Relaxed structures from a DFT study of SiCl3I adsorbed on Si-terminated MnP-type RhSi(011) (axes b < a < c)

They can include metastable forms and reference structures, such as a clean host or a free molecule. Learned potentials proposed many of the starting structures, and made any amorphous part.

A slab (Cl3IRh48Si49), relaxed in rev-vdW-DF2 with the first 48 atoms held:
101
Lattice="13.2151 0 0 -5.5688 11.9845 0 0 0 25" pbc="T T F"
Si 12.645 1.027 6
Si 5.431 1.414 6
Si 7.949 4.023 6
Si 0.735 4.41 6
Si 3.253 7.019 6
Si 9.255 7.406 6
Si -1.443 10.016 6
Si 4.559 10.403 6
Rh 10.353 0.718 6.726
Rh 1.421 2.201 6.726
Rh 5.657 3.714 6.726
Rh 9.94 5.197 6.726
Rh 0.961 6.71 6.726
Rh 5.244 8.194 6.726
Rh -3.735 9.707 6.726
Rh 0.548 11.19 6.726
Rh 3.475 0.243 6.992
Rh 7.711 1.756 6.992
Rh -1.221 3.239 6.992
Rh 3.015 4.752 6.992
Rh 7.298 6.235 6.992
Rh -1.681 7.748 6.992
Rh 2.602 9.231 6.992
Rh 6.838 10.744 6.992
Si 3.701 2.543 7.718
Si 9.702 2.93 7.718
Si -0.995 5.539 7.718
Si 5.006 5.926 7.718
Si 7.524 8.535 7.718
Si 0.31 8.922 7.718
Si 2.828 11.531 7.718
Si -4.386 11.918 7.718
Si 0.161 2.173 8.795
Si 6.162 2.559 8.795
Si 8.68 5.169 8.795
Si 1.466 5.556 8.795
Si 3.984 8.165 8.795
Si -3.23 8.552 8.795
Si -0.712 11.161 8.795
Si 5.289 11.548 8.795
Rh 6.848 0.35 9.521
Rh 11.084 1.863 9.521
Rh 2.152 3.346 9.521
Rh 6.388 4.859 9.521
Rh -2.544 6.343 9.521
Rh 1.692 7.856 9.521
Rh 5.975 9.339 9.521
Rh -3.004 10.852 9.521
Rh 4.223 1.397 9.73
Rh 8.442 2.921 9.733
Rh -0.474 4.392 9.729
Rh 3.746 5.915 9.731
Rh 8.042 7.385 9.73
Rh -0.95 8.914 9.726
Rh 3.346 10.384 9.731
Rh 7.572 11.903 9.734
Si 9.125 0.709 10.485
Si 1.928 1.086 10.48
Si 4.43 3.706 10.487
Si 10.448 4.081 10.481
Si -0.261 6.702 10.477
Si 5.75 7.078 10.482
Si 8.265 9.677 10.523
Si 1.052 10.075 10.49
Si 9.443 6.483 11.646
Si 5.624 0.481 11.664
Si 11.712 0.804 11.66
Si 0.929 3.478 11.662
Si 7.015 3.808 11.664
Si 2.323 6.802 11.662
Si 4.744 9.472 11.654
Si -2.381 9.799 11.657
Rh -1.666 7.588 12.249
Rh 3.32 0.189 12.264
Rh 7.719 1.597 12.271
Rh -1.375 3.179 12.263
Rh 3.024 4.593 12.272
Rh 7.148 6.182 12.271
Rh 2.448 9.174 12.273
Rh 6.85 10.58 12.277
Rh 0.72 1.19 12.504
Rh 5.025 2.658 12.512
Rh 9.241 4.186 12.505
Rh 0.33 5.651 12.505
Rh 4.545 7.173 12.506
Rh -0.153 10.172 12.515
Rh 4.15 11.643 12.51
Rh 8.864 8.649 12.613
Si 9.946 1.968 13.043
Si 2.72 2.363 13.045
Si -1.971 5.352 13.024
Si 0.557 7.956 13.042
Si 6.521 8.364 13.035
Si -4.151 10.98 13.045
Si 1.848 11.35 13.048
Si 5.251 4.964 13.055
I 9.18 7.573 15.447
Cl -1.622 10.354 15.739
Cl -0.496 7.322 16.54
Si -2.11 8.577 16.628
Cl -2.594 8.9 18.586

A slab (Cl3IRh48Si49), relaxed in rev-vdW-DF2 with the first 48 atoms held:
101
Lattice="13.2151 0 0 -5.5688 11.9845 0 0 0 25" pbc="T T F"
Si 12.645 1.027 6
Si 5.431 1.414 6
Si 7.949 4.023 6
Si 0.735 4.41 6
Si 3.253 7.019 6
Si 9.255 7.406 6
Si -1.443 10.016 6
Si 4.559 10.403 6
Rh 10.353 0.718 6.726
Rh 1.421 2.201 6.726
Rh 5.657 3.714 6.726
Rh 9.94 5.197 6.726
Rh 0.961 6.71 6.726
Rh 5.244 8.194 6.726
Rh -3.735 9.707 6.726
Rh 0.548 11.19 6.726
Rh 3.475 0.243 6.992
Rh 7.711 1.756 6.992
Rh -1.221 3.239 6.992
Rh 3.015 4.752 6.992
Rh 7.298 6.235 6.992
Rh -1.681 7.748 6.992
Rh 2.602 9.231 6.992
Rh 6.838 10.744 6.992
Si 3.701 2.543 7.718
Si 9.702 2.93 7.718
Si -0.995 5.539 7.718
Si 5.006 5.926 7.718
Si 7.524 8.535 7.718
Si 0.31 8.922 7.718
Si 2.828 11.531 7.718
Si -4.386 11.918 7.718
Si 0.161 2.173 8.795
Si 6.162 2.559 8.795
Si 8.68 5.169 8.795
Si 1.466 5.556 8.795
Si 3.984 8.165 8.795
Si -3.23 8.552 8.795
Si -0.712 11.161 8.795
Si 5.289 11.548 8.795
Rh 6.848 0.35 9.521
Rh 11.084 1.863 9.521
Rh 2.152 3.346 9.521
Rh 6.388 4.859 9.521
Rh -2.544 6.343 9.521
Rh 1.692 7.856 9.521
Rh 5.975 9.339 9.521
Rh -3.004 10.852 9.521
Rh 4.223 1.394 9.732
Rh 8.442 2.917 9.73
Rh -0.472 4.392 9.733
Rh 3.744 5.912 9.727
Rh 8.04 7.389 9.731
Rh -0.949 8.912 9.728
Rh 3.35 10.385 9.737
Rh 7.57 11.908 9.733
Si 9.127 0.711 10.483
Si 1.931 1.084 10.489
Si 4.432 3.703 10.479
Si 10.447 4.08 10.485
Si -0.265 6.701 10.476
Si 5.728 7.079 10.52
Si 8.254 9.697 10.48
Si 1.056 10.075 10.485
Si 2.334 6.793 11.643
Si 5.627 0.476 11.663
Si 11.719 0.804 11.665
Si 0.931 3.464 11.662
Si 7.02 3.799 11.661
Si 9.44 6.461 11.659
Si 4.759 9.458 11.652
Si -2.366 9.8 11.66
Rh 3.329 0.183 12.276
Rh 7.722 1.591 12.271
Rh -1.371 3.175 12.266
Rh 3.026 4.584 12.255
Rh 7.141 6.173 12.264
Rh -1.673 7.58 12.255
Rh 2.454 9.16 12.28
Rh 6.852 10.576 12.273
Rh 0.729 1.18 12.511
Rh 5.024 2.65 12.502
Rh 9.243 4.171 12.51
Rh 0.333 5.643 12.494
Rh 8.863 8.643 12.5
Rh -0.144 10.166 12.512
Rh 4.153 11.633 12.499
Rh 4.546 7.186 12.626
Si 9.95 1.958 13.043
Si 5.258 4.948 13.044
Si -1.973 5.351 13.04
Si 0.543 7.947 13.031
Si 6.584 8.348 13.04
Si -4.135 10.95 13.045
Si 1.85 11.349 13.047
Si 2.724 2.36 13.062
I 3.477 7.773 15.25
Cl 5.341 4.708 16.27
Cl 6.945 7.608 16.544
Si 5.127 6.691 16.778
Cl 4.544 6.816 18.735

A slab (Cl3IRh48Si49), relaxed in rev-vdW-DF2 with the first 48 atoms held:
101
Lattice="13.2151 0 0 -5.5688 11.9845 0 0 0 25" pbc="T T F"
Si 12.645 1.027 6
Si 5.431 1.414 6
Si 7.949 4.023 6
Si 0.735 4.41 6
Si 3.253 7.019 6
Si 9.255 7.406 6
Si -1.443 10.016 6
Si 4.559 10.403 6
Rh 10.353 0.718 6.726
Rh 1.421 2.201 6.726
Rh 5.657 3.714 6.726
Rh 9.94 5.197 6.726
Rh 0.961 6.71 6.726
Rh 5.244 8.194 6.726
Rh -3.735 9.707 6.726
Rh 0.548 11.19 6.726
Rh 3.475 0.243 6.992
Rh 7.711 1.756 6.992
Rh -1.221 3.239 6.992
Rh 3.015 4.752 6.992
Rh 7.298 6.235 6.992
Rh -1.681 7.748 6.992
Rh 2.602 9.231 6.992
Rh 6.838 10.744 6.992
Si 3.701 2.543 7.718
Si 9.702 2.93 7.718
Si -0.995 5.539 7.718
Si 5.006 5.926 7.718
Si 7.524 8.535 7.718
Si 0.31 8.922 7.718
Si 2.828 11.531 7.718
Si -4.386 11.918 7.718
Si 0.161 2.173 8.795
Si 6.162 2.559 8.795
Si 8.68 5.169 8.795
Si 1.466 5.556 8.795
Si 3.984 8.165 8.795
Si -3.23 8.552 8.795
Si -0.712 11.161 8.795
Si 5.289 11.548 8.795
Rh 6.848 0.35 9.521
Rh 11.084 1.863 9.521
Rh 2.152 3.346 9.521
Rh 6.388 4.859 9.521
Rh -2.544 6.343 9.521
Rh 1.692 7.856 9.521
Rh 5.975 9.339 9.521
Rh -3.004 10.852 9.521
Rh 4.219 1.393 9.73
Rh 8.442 2.921 9.726
Rh -0.477 4.392 9.731
Rh 3.748 5.91 9.734
Rh 8.046 7.39 9.73
Rh -0.95 8.914 9.733
Rh 3.349 10.384 9.729
Rh 7.569 11.908 9.732
Si 9.131 0.71 10.477
Si 1.927 1.086 10.483
Si 4.441 3.685 10.523
Si 10.444 4.082 10.49
Si -0.267 6.701 10.485
Si 5.751 7.079 10.48
Si 8.254 9.698 10.487
Si 1.056 10.073 10.481
Si 5.62 0.49 11.647
Si 11.716 0.81 11.662
Si 0.92 3.479 11.654
Si 7.011 3.807 11.657
Si 9.447 6.473 11.664
Si 2.32 6.796 11.66
Si 4.752 9.47 11.662
Si -2.377 9.8 11.664
Rh 7.726 1.595 12.248
Rh 3.325 0.19 12.272
Rh -1.375 3.182 12.273
Rh 3.026 4.588 12.277
Rh 7.143 6.181 12.263
Rh -1.673 7.59 12.271
Rh 2.448 9.171 12.263
Rh 6.848 10.585 12.273
Rh 0.722 1.18 12.506
Rh 9.238 4.18 12.516
Rh 0.326 5.651 12.51
Rh 4.543 7.182 12.504
Rh 8.849 8.65 12.511
Rh -0.151 10.178 12.505
Rh 4.153 11.643 12.504
Rh 5.041 2.656 12.612
Si 9.949 1.963 13.04
Si 2.698 2.372 13.035
Si 5.24 4.987 13.045
Si -1.976 5.358 13.048
Si 0.554 7.96 13.043
Si 6.543 8.355 13.045
Si 1.852 11.344 13.024
Si -4.14 10.956 13.056
I 5.383 1.588 15.447
Cl 7.782 4.382 15.73
Cl 8.926 1.357 16.534
Si 7.306 2.604 16.624
Cl 6.823 2.928 18.582

A slab (Cl3IRh48Si49), relaxed in rev-vdW-DF2 with the first 48 atoms held:
101
Lattice="13.2151 0 0 -5.5688 11.9845 0 0 0 25" pbc="T T F"
Si 12.645 1.027 6
Si 5.431 1.414 6
Si 7.949 4.023 6
Si 0.735 4.41 6
Si 3.253 7.019 6
Si 9.255 7.406 6
Si -1.443 10.016 6
Si 4.559 10.403 6
Rh 10.353 0.718 6.726
Rh 1.421 2.201 6.726
Rh 5.657 3.714 6.726
Rh 9.94 5.197 6.726
Rh 0.961 6.71 6.726
Rh 5.244 8.194 6.726
Rh -3.735 9.707 6.726
Rh 0.548 11.19 6.726
Rh 3.475 0.243 6.992
Rh 7.711 1.756 6.992
Rh -1.221 3.239 6.992
Rh 3.015 4.752 6.992
Rh 7.298 6.235 6.992
Rh -1.681 7.748 6.992
Rh 2.602 9.231 6.992
Rh 6.838 10.744 6.992
Si 3.701 2.543 7.718
Si 9.702 2.93 7.718
Si -0.995 5.539 7.718
Si 5.006 5.926 7.718
Si 7.524 8.535 7.718
Si 0.31 8.922 7.718
Si 2.828 11.531 7.718
Si -4.386 11.918 7.718
Si 0.161 2.173 8.795
Si 6.162 2.559 8.795
Si 8.68 5.169 8.795
Si 1.466 5.556 8.795
Si 3.984 8.165 8.795
Si -3.23 8.552 8.795
Si -0.712 11.161 8.795
Si 5.289 11.548 8.795
Rh 6.848 0.35 9.521
Rh 11.084 1.863 9.521
Rh 2.152 3.346 9.521
Rh 6.388 4.859 9.521
Rh -2.544 6.343 9.521
Rh 1.692 7.856 9.521
Rh 5.975 9.339 9.521
Rh -3.004 10.852 9.521
Rh 4.223 1.396 9.73
Rh 8.443 2.92 9.734
Rh -0.473 4.391 9.731
Rh 3.747 5.913 9.73
Rh 8.047 7.389 9.734
Rh -0.951 8.908 9.725
Rh 3.344 10.385 9.731
Rh 7.57 11.909 9.729
Si 9.127 0.707 10.483
Si 1.93 1.088 10.484
Si 4.432 3.705 10.485
Si 10.45 4.08 10.489
Si -0.263 6.699 10.476
Si 5.752 7.075 10.485
Si 8.253 9.697 10.476
Si 1.031 10.077 10.523
Si -2.359 9.795 11.643
Si 5.633 0.469 11.658
Si 11.72 0.81 11.662
Si 0.933 3.472 11.664
Si 7.024 3.801 11.666
Si 9.452 6.462 11.662
Si 2.33 6.796 11.659
Si 4.746 9.46 11.658
Rh -1.666 7.582 12.249
Rh 3.331 0.184 12.27
Rh 7.724 1.588 12.275
Rh -1.367 3.179 12.275
Rh 3.028 4.587 12.271
Rh 7.151 6.173 12.268
Rh 2.447 9.174 12.267
Rh 6.847 10.576 12.258
Rh 0.729 1.18 12.511
Rh 5.029 2.648 12.503
Rh 9.249 4.178 12.514
Rh 0.33 5.646 12.5
Rh 4.55 7.169 12.512
Rh 8.855 8.642 12.495
Rh 4.164 11.64 12.504
Rh -0.155 10.179 12.624
Si 9.953 1.962 13.044
Si 5.256 4.955 13.045
Si 0.568 7.943 13.03
Si 6.547 8.349 13.042
Si -4.148 10.948 13.018
Si 2.725 2.359 13.051
Si -1.968 5.357 13.057
Si 1.88 11.344 13.054
I -1.304 10.604 15.306
Cl 0.983 7.827 16.233
Cl -2.28 7.258 16.555
Si -0.813 8.664 16.785
Cl -0.706 9.223 18.749

A slab (Cl3IRh48Si49), relaxed in rev-vdW-DF2 with the first 48 atoms held:
101
Lattice="13.2151 0 0 -5.5688 11.9845 0 0 0 25" pbc="T T F"
Si 12.645 1.027 6
Si 5.431 1.414 6
Si 7.949 4.023 6
Si 0.735 4.41 6
Si 3.253 7.019 6
Si 9.255 7.406 6
Si -1.443 10.016 6
Si 4.559 10.403 6
Rh 10.353 0.718 6.726
Rh 1.421 2.201 6.726
Rh 5.657 3.714 6.726
Rh 9.94 5.197 6.726
Rh 0.961 6.71 6.726
Rh 5.244 8.194 6.726
Rh -3.735 9.707 6.726
Rh 0.548 11.19 6.726
Rh 3.475 0.243 6.992
Rh 7.711 1.756 6.992
Rh -1.221 3.239 6.992
Rh 3.015 4.752 6.992
Rh 7.298 6.235 6.992
Rh -1.681 7.748 6.992
Rh 2.602 9.231 6.992
Rh 6.838 10.744 6.992
Si 3.701 2.543 7.718
Si 9.702 2.93 7.718
Si -0.995 5.539 7.718
Si 5.006 5.926 7.718
Si 7.524 8.535 7.718
Si 0.31 8.922 7.718
Si 2.828 11.531 7.718
Si -4.386 11.918 7.718
Si 0.161 2.173 8.795
Si 6.162 2.559 8.795
Si 8.68 5.169 8.795
Si 1.466 5.556 8.795
Si 3.984 8.165 8.795
Si -3.23 8.552 8.795
Si -0.712 11.161 8.795
Si 5.289 11.548 8.795
Rh 6.848 0.35 9.521
Rh 11.084 1.863 9.521
Rh 2.152 3.346 9.521
Rh 6.388 4.859 9.521
Rh -2.544 6.343 9.521
Rh 1.692 7.856 9.521
Rh 5.975 9.339 9.521
Rh -3.004 10.852 9.521
Rh 4.217 1.397 9.731
Rh 8.443 2.92 9.729
Rh -0.473 4.393 9.73
Rh 3.747 5.916 9.734
Rh 8.046 7.387 9.731
Rh -0.949 8.909 9.73
Rh 3.351 10.385 9.734
Rh 7.568 11.904 9.725
Si 9.126 0.709 10.476
Si 1.904 1.088 10.523
Si 4.431 3.704 10.483
Si 10.449 4.085 10.484
Si -0.264 6.701 10.485
Si 5.754 7.076 10.489
Si 8.256 9.695 10.476
Si 1.056 10.072 10.486
Si 11.729 0.806 11.643
Si 5.619 0.471 11.658
Si 0.937 3.466 11.657
Si 7.024 3.807 11.662
Si 9.452 6.468 11.664
Si 2.328 6.797 11.666
Si 4.755 9.458 11.662
Si -2.366 9.793 11.659
Rh 6.853 10.579 12.25
Rh 3.32 0.186 12.267
Rh 7.72 1.588 12.258
Rh -1.365 3.18 12.27
Rh 3.028 4.584 12.275
Rh 7.152 6.175 12.275
Rh -1.668 7.584 12.271
Rh 2.455 9.169 12.268
Rh 5.036 2.652 12.504
Rh 9.248 4.176 12.511
Rh 0.333 5.644 12.503
Rh 4.553 7.174 12.514
Rh 8.849 8.642 12.5
Rh -0.146 10.165 12.512
Rh 4.159 11.638 12.496
Rh 0.717 1.191 12.623
Si 9.939 1.96 13.018
Si 5.257 4.959 13.044
Si 0.56 7.952 13.045
Si -4.128 10.94 13.03
Si 1.851 11.345 13.042
Si 2.753 2.355 13.054
Si -1.971 5.355 13.051
Si 6.551 8.353 13.057
I -0.432 1.619 15.305
Cl -3.713 10.827 16.237
Cl 6.239 10.262 16.567
Si 7.707 11.667 16.79
Cl 0.173 0.247 18.751
